Crystal record: CaLaZr2O6 (R32)

This crystal was modelled from CaLaTi2O6 (R32; itself a constructed crystal) by replacing Ti by Zr.

r2SCAN: meta-GGA DFT (our DFT code), gave the structure
HSE06: hybrid DFT (our DFT code), relaxed for itself
PBEsol: plane-wave DFT (our DFT code), relaxed for itself
HSE12s+SOC: hybrid DFT (our DFT code), relaxed for itself

Computing times, on virtual CPUs of a shared AMD EPYC server
Method | k-points | One run
r2SCAN (our DFT code) | 7×7×7 | 61 s on 1 CPU
r2SCAN (VASP) | 7×7×7 | not given
PBEsol (our DFT code) | 7×7×7 | 33 s on 1 CPU
r2SCAN (our DFT code, second run) | 7×7×7 | 35 s on 1 CPU
MS-PBEl (VASP) | 7×7×7 | not given
HSE06 (our DFT code) | 7×7×7 | 57 s on 6 CPUs
HSE12s+SOC (our DFT code) | 7×7×7 | 4 min on 16 CPUs
One run is the wall time to compute the 10-atom cell from scratch, at fixed geometry with those k-points, plus any analysis of its bands, orbitals and charges, which differs between methods.

A machine-learned potential finds that this structure, once disturbed, distorts and gains at least 9 meV per atom. HSE06 tends to make a metal's bands too wide and its moments too large, so a GGA is often nearer to measurement. HSE12s+SOC tends to make a metal's bands too wide and its moments too large, so a GGA is often nearer to measurement. HSE12s is a refit of the screened hybrid HSE06, with more exact exchange of half the range. The density of states is a broadened average over interpolated bands, and can be 20% or more from the value at the Fermi level itself.

The crystal is trigonal (R32). Its primitive cell in fractional coordinates:
a, b, c = 5.718, 5.718, 5.718 Å; α, β, γ = 61.43°, 61.43°, 61.43°
O 0.4024 0.5976 0
O 0 0.4024 0.5976
O 0.5976 0 0.4024
O 0.0879 0.9121 0.5
O 0.5 0.0879 0.9121
O 0.9121 0.5 0.0879
Ca 0 0 0
Zr 0.2516 0.2516 0.2516
Zr 0.7484 0.7484 0.7484
La 0.5 0.5 0.5

At 0 K, PBEsol finds it unstable, with imaginary vibration at the zone centre (down to 101i cm⁻¹).

Formation energy (eV/atom): r2SCAN gives −3.491, HSE06 gives −3.300, PBEsol gives −3.292
Volume per atom (Å³): r2SCAN gives 13.65, HSE06 gives 13.51, PBEsol gives 13.41, HSE12s+SOC gives 13.40
Density of states at E_F (states/eV per atom): r2SCAN gives 0.44, HSE06 gives 0.29, PBEsol gives 0.44, HSE12s+SOC gives 0.31
Highest phonon at Γ (cm⁻¹): PBEsol gives 687

It has no band gap in r2SCAN, and the states at the Fermi level are mainly Zr d. It has none in HSE06 or HSE12s+SOC either.